Relaxed structures: Fm-3m Li2O(111) on Pna21 BeSiN2(100)

6 cells of Li2O(111) on 2 of BeSiN2(100), with [1-21] along [010]; the film is strained by +2.6% and −3.5% in the plane and +0.4% along its normal. The learned potential PET-MAD placed the film on the substrate, for up to three pairs of terminations. DFT then relaxed up to 6 Å on each side of the interface, with the rest of the substrate held and the rest of the film rigid, and the same atoms of each slab alone.

The interface (28 Be, 84 Li, 56 N, 42 O and 28 Si atoms), relaxed in r2SCAN+rVV10:
238
Lattice="0 5.7387 0 -9.3444 0 0 0 0 48" pbc="T T F"
N -8.716 5.062 6.547
N -4.043 5.062 6.547
N -8.743 2.176 6.572
N -4.071 2.176 6.572
Si -7.122 2.17 6.78
Si -2.449 2.17 6.78
Be -7.171 5.041 6.769
Be -2.498 5.041 6.769
Be -9.326 0.682 7.19
Be -4.654 0.682 7.19
N -6.382 3.613 7.209
N -1.71 3.613 7.209
Si -9.295 3.678 7.247
Si -4.623 3.678 7.247
N -6.419 0.734 7.341
N -1.747 0.734 7.341
Si -7.014 0.709 9.027
Si -2.342 0.709 9.027
N -8.786 3.598 8.976
N -4.114 3.598 8.976
N -8.738 0.715 9.057
N -4.066 0.715 9.057
Be -7.041 3.599 9.087
Be -2.369 3.599 9.087
N -6.438 2.142 9.82
N -1.766 2.142 9.82
Be -9.33 2.16 9.803
Be -4.658 2.16 9.803
Si -9.322 5.018 9.821
N -6.407 5.03 9.797
Si -4.65 5.018 9.821
N -1.735 5.03 9.797
N -8.754 2.169 11.496
Si -7.006 2.152 11.467
N -4.082 2.169 11.496
Si -2.333 2.152 11.467
N -8.78 5.003 11.467
Be -7.007 5.02 11.479
N -4.108 5.003 11.467
Be -2.335 5.02 11.479
Be -9.343 0.719 12.3
N -6.444 0.735 12.312
Be -4.671 0.719 12.3
N -1.772 0.735 12.312
Si -9.342 3.587 12.311
N -6.418 3.57 12.283
Si -4.669 3.587 12.311
N -1.746 3.57 12.283
N -8.754 0.701 13.98
Si -7.006 0.718 13.952
N -4.082 0.701 13.98
Si -2.333 0.718 13.952
N -8.78 3.605 13.952
Be -7.007 3.588 13.964
N -4.108 3.605 13.952
Be -2.335 3.588 13.964
N -6.444 2.134 14.796
N -1.772 2.134 14.796
Be -9.343 2.151 14.784
Be -4.671 2.151 14.784
Si -9.342 5.021 14.796
N -6.418 5.038 14.768
Si -4.669 5.021 14.796
N -1.746 5.038 14.768
Si -7.006 2.152 16.437
Si -2.333 2.152 16.437
N -8.78 5.003 16.437
Be -7.007 5.02 16.449
N -4.108 5.003 16.437
Be -2.335 5.02 16.449
N -8.754 2.169 16.465
N -4.082 2.169 16.465
Be -9.343 0.719 17.269
N -6.444 0.735 17.281
Be -4.671 0.719 17.269
N -1.772 0.735 17.281
Si -9.342 3.587 17.281
N -6.418 3.57 17.253
Si -4.669 3.587 17.281
N -1.746 3.57 17.253
Si -6.999 0.721 18.936
Si -2.332 0.724 18.913
N -8.773 3.59 18.927
N -4.105 3.591 18.925
Be -2.326 3.577 18.931
N -8.753 0.705 18.971
N -4.087 0.705 18.952
Be -6.999 3.576 18.95
Be -4.694 2.163 19.741
Be -0.018 2.169 19.74
N -6.419 5.027 19.722
Si -4.681 5.008 19.737
N -1.732 5.036 19.687
N -6.454 2.133 19.792
N -1.779 2.133 19.752
Si -9.331 5.002 19.756
Be -2.319 5.059 21.329
Si -2.303 2.129 21.439
N -8.762 5.025 21.425
N -4.097 5.045 21.375
Si -6.975 2.138 21.497
N -4.061 2.175 21.537
Be -6.968 5.03 21.487
N -8.747 2.211 21.565
Be -0.143 0.74 21.84
Be -4.839 0.741 21.86
N -1.778 3.617 22.082
N -1.709 0.723 22.224
N -6.365 3.573 22.233
N -6.4 0.704 22.272
Si -4.652 3.653 22.292
Si -0.099 3.669 22.306
Li -2.262 4.968 23.535
O -4.058 3.896 23.836
Li -6.604 1.71 23.981
Li -0.586 1.688 23.982
Li -3.43 1.913 24.022
O -9.309 3.842 23.952
Li -7.865 5.216 24.047
Li -5.447 5.308 24.154
O -8.225 1.226 25.062
O -5.069 1.276 25.105
Li -8.045 3.128 25.129
O -1.98 1.279 25.245
Li -5.233 3.181 25.191
O -6.655 4.342 25.253
Li -1.712 3.017 25.659
Li -0.379 0.447 25.781
Li -3.564 0.549 25.823
Li -6.676 0.334 25.878
Li -8.158 1.465 27.038
Li -5.147 1.468 27.05
Li -6.646 4.075 27.041
Li -1.963 1.308 27.133
Li -3.577 4.194 27.281
Li -0.309 4.225 27.358
O -1.934 3.295 27.655
O -3.523 0.373 27.779
O -0.399 0.373 27.779
O -6.639 0.494 27.831
O -5.056 3.275 27.848
O -8.204 3.267 27.865
Li -3.552 2.27 28.443
Li -8.106 5.243 28.444
Li -5.146 5.229 28.423
Li -1.967 5.212 28.447
Li -6.637 2.322 28.498
Li -0.368 2.267 28.453
Li -6.631 0.434 29.78
Li -3.516 0.434 29.78
Li -0.401 0.434 29.78
Li -8.188 3.303 29.78
Li -5.073 3.303 29.78
Li -1.958 3.303 29.78
O -6.631 2.346 30.442
O -3.516 2.346 30.442
O -0.401 2.346 30.442
O -8.188 5.215 30.442
O -5.073 5.215 30.442
O -1.959 5.215 30.442
Li -8.188 1.389 31.104
Li -5.073 1.389 31.104
Li -1.958 1.389 31.104
Li -6.631 4.259 31.104
Li -3.516 4.259 31.104
Li -0.401 4.259 31.104
Li -6.631 2.346 32.426
Li -3.516 2.346 32.426
Li -0.401 2.346 32.426
Li -8.188 5.216 32.426
Li -5.073 5.216 32.426
Li -1.958 5.216 32.426
O -8.188 1.389 33.088
O -5.073 1.389 33.088
O -1.959 1.389 33.088
O -6.631 4.259 33.088
O -3.516 4.259 33.088
O -0.401 4.259 33.088
Li -6.631 0.433 33.75
Li -3.516 0.433 33.75
Li -0.401 0.433 33.75
Li -8.188 3.302 33.75
Li -5.073 3.302 33.75
Li -1.958 3.302 33.75
Li -8.188 1.39 35.072
Li -5.073 1.39 35.072
Li -1.958 1.39 35.072
Li -6.631 4.26 35.072
Li -3.516 4.26 35.072
Li -0.401 4.26 35.072
O -6.631 0.433 35.734
O -3.516 0.433 35.734
O -0.401 0.433 35.734
O -8.188 3.302 35.734
O -5.073 3.302 35.734
O -1.959 3.302 35.734
Li -6.631 2.346 36.396
Li -3.516 2.346 36.396
Li -0.401 2.346 36.396
Li -8.188 5.215 36.396
Li -5.073 5.215 36.396
Li -1.958 5.215 36.396
Li -6.63 0.454 37.7
Li -3.515 0.454 37.7
Li -0.4 0.454 37.7
Li -8.187 3.324 37.7
Li -5.072 3.324 37.7
Li -1.958 3.324 37.7
O -6.627 2.37 38.349
O -3.512 2.37 38.349
O -0.397 2.37 38.349
O -8.184 5.239 38.349
O -5.07 5.239 38.349
O -1.955 5.239 38.349
Li -8.187 1.42 39.011
Li -5.072 1.42 39.011
Li -1.958 1.42 39.011
Li -6.63 4.289 39.011
Li -3.515 4.289 39.011
Li -0.4 4.289 39.011
Li -6.628 2.399 40.32
Li -3.513 2.399 40.32
Li -0.398 2.399 40.32
Li -8.185 5.269 40.32
Li -5.07 5.269 40.32
Li -1.955 5.269 40.32
O -8.185 1.447 40.98
O -5.07 1.447 40.98
O -1.956 1.447 40.98
O -6.628 4.317 40.98
O -3.513 4.317 40.98
O -0.398 4.317 40.98
Li -6.628 0.516 41.613
Li -3.514 0.516 41.613
Li -0.399 0.516 41.613
Li -8.186 3.386 41.613
Li -5.071 3.386 41.613
Li -1.956 3.386 41.613

The strained slab of Fm-3m Li2O(111) alone (84 Li and 42 O atoms), relaxed in r2SCAN+rVV10:
126
Lattice="0 5.7387 0 -9.3444 0 0 0 0 30.24" pbc="T T F"
Li -6.662 2.206 6.568
Li -3.547 2.206 6.568
Li -0.432 2.206 6.568
Li -8.219 5.077 6.567
Li -5.104 5.077 6.567
Li -1.989 5.077 6.567
O -8.219 1.274 7.199
O -5.104 1.274 7.199
O -1.989 1.274 7.199
O -6.661 4.144 7.199
O -3.547 4.144 7.199
O -0.432 4.144 7.199
Li -6.661 0.324 7.867
Li -3.546 0.324 7.867
Li -0.432 0.323 7.867
Li -8.218 3.196 7.866
Li -5.105 3.196 7.865
Li -1.989 3.196 7.865
Li -8.219 1.302 9.181
Li -5.104 1.302 9.181
Li -1.989 1.302 9.181
Li -6.661 4.17 9.183
Li -3.547 4.169 9.182
Li -0.432 4.169 9.182
O -6.661 0.35 9.843
O -3.547 0.351 9.843
O -0.432 0.351 9.843
O -8.219 3.22 9.843
O -5.104 3.22 9.843
O -1.989 3.22 9.843
Li -6.662 2.267 10.505
Li -3.547 2.268 10.505
Li -0.432 2.268 10.505
Li -8.219 5.138 10.505
Li -5.104 5.139 10.505
Li -1.989 5.138 10.504
Li -6.661 0.378 11.814
Li -3.546 0.378 11.814
Li -0.432 0.378 11.814
Li -8.219 3.247 11.814
Li -5.104 3.247 11.814
Li -1.989 3.247 11.814
O -6.661 2.29 12.476
O -3.547 2.29 12.476
O -0.432 2.29 12.476
O -8.219 5.159 12.476
O -5.104 5.159 12.476
O -1.989 5.159 12.476
Li -8.219 1.333 13.138
Li -5.104 1.333 13.138
Li -1.989 1.333 13.138
Li -6.661 4.203 13.138
Li -3.546 4.203 13.138
Li -0.432 4.203 13.138
Li -6.661 2.291 14.461
Li -3.546 2.291 14.461
Li -0.432 2.291 14.461
Li -8.219 5.16 14.461
Li -5.104 5.16 14.461
Li -1.989 5.16 14.461
O -8.219 1.333 15.122
O -5.104 1.333 15.122
O -1.989 1.333 15.122
O -6.661 4.203 15.122
O -3.547 4.203 15.122
O -0.432 4.203 15.122
Li -6.661 0.377 15.784
Li -3.546 0.377 15.784
Li -0.432 0.377 15.784
Li -8.219 3.246 15.784
Li -5.104 3.246 15.784
Li -1.989 3.246 15.784
Li -8.219 1.334 17.107
Li -5.104 1.334 17.107
Li -1.989 1.334 17.107
Li -6.661 4.204 17.107
Li -3.546 4.204 17.107
Li -0.432 4.204 17.107
O -6.661 0.377 17.769
O -3.547 0.377 17.769
O -0.432 0.377 17.769
O -8.219 3.246 17.769
O -5.104 3.246 17.769
O -1.989 3.246 17.769
Li -6.661 2.29 18.431
Li -3.546 2.29 18.431
Li -0.432 2.29 18.431
Li -8.219 5.159 18.431
Li -5.104 5.159 18.431
Li -1.989 5.159 18.431
Li -6.66 0.398 19.734
Li -3.546 0.398 19.734
Li -0.431 0.398 19.734
Li -8.218 3.268 19.734
Li -5.103 3.268 19.734
Li -1.988 3.268 19.734
O -6.658 2.314 20.384
O -3.543 2.314 20.384
O -0.428 2.314 20.384
O -8.215 5.183 20.384
O -5.1 5.183 20.384
O -1.985 5.183 20.384
Li -8.218 1.364 21.045
Li -5.103 1.364 21.045
Li -1.988 1.364 21.045
Li -6.661 4.233 21.045
Li -3.546 4.233 21.045
Li -0.431 4.233 21.045
Li -6.658 2.343 22.355
Li -3.543 2.343 22.355
Li -0.428 2.343 22.355
Li -8.216 5.213 22.355
Li -5.101 5.213 22.355
Li -1.986 5.213 22.355
O -8.216 1.391 23.015
O -5.101 1.391 23.015
O -1.986 1.391 23.015
O -6.658 4.261 23.015
O -3.544 4.261 23.015
O -0.429 4.261 23.015
Li -6.659 0.46 23.648
Li -3.544 0.46 23.648
Li -0.429 0.46 23.648
Li -8.216 3.33 23.648
Li -5.102 3.33 23.648
Li -1.987 3.33 23.648
